Relaxed structures: KNaTiF6

In KNaTiF6, one K atom in 4 was replaced by Rb, Cs or Ba. All runs used one cell of 36 atoms, in which the atoms and the lattice relaxed.

Rb substituting for K in KNaTiF6 (F-43m), 1 in 4, relaxed in PBE (Quantum ESPRESSO):
{"group": "P-43m", "cell": {"a": 8.441}, "sites": [["F", "12i", 0.0242, 0.2481, 0.7519], ["F", "12i", 0.2471, 0.2471, 0.528], ["K", "3d", 0, 0, 0.5], ["Na", "4e", 0.2507, 0.2507, 0.2507], ["Rb", "1b", 0.5, 0.5, 0.5], ["Ti", "4e", 0.2477, 0.2477, 0.7523]]}

Cs substituting for K in KNaTiF6 (F-43m), 1 in 4, relaxed in PBE (Quantum ESPRESSO):
{"group": "P-43m", "cell": {"a": 8.483}, "sites": [["Cs", "1b", 0.5, 0.5, 0.5], ["F", "12i", 0.0221, 0.2454, 0.7546], ["F", "12i", 0.2428, 0.2428, 0.5319], ["K", "3d", 0, 0, 0.5], ["Na", "4e", 0.2514, 0.2514, 0.2514], ["Ti", "4e", 0.2443, 0.2443, 0.7557]]}

Ba substituting for K in KNaTiF6 (F-43m), 1 in 4, spin-polarized, relaxed in PBE (Quantum ESPRESSO):
{"group": "P-43m", "cell": {"a": 8.427}, "sites": [["Ba", "1b", 0.5, 0.5, 0.5], ["F", "12i", 0.0268, 0.2535, 0.7465], ["F", "12i", 0.2583, 0.2583, 0.52], ["K", "3d", 0, 0, 0.5], ["Na", "4e", 0.2452, 0.2452, 0.2452], ["Ti", "4e", 0.2516, 0.2516, 0.7484]]}
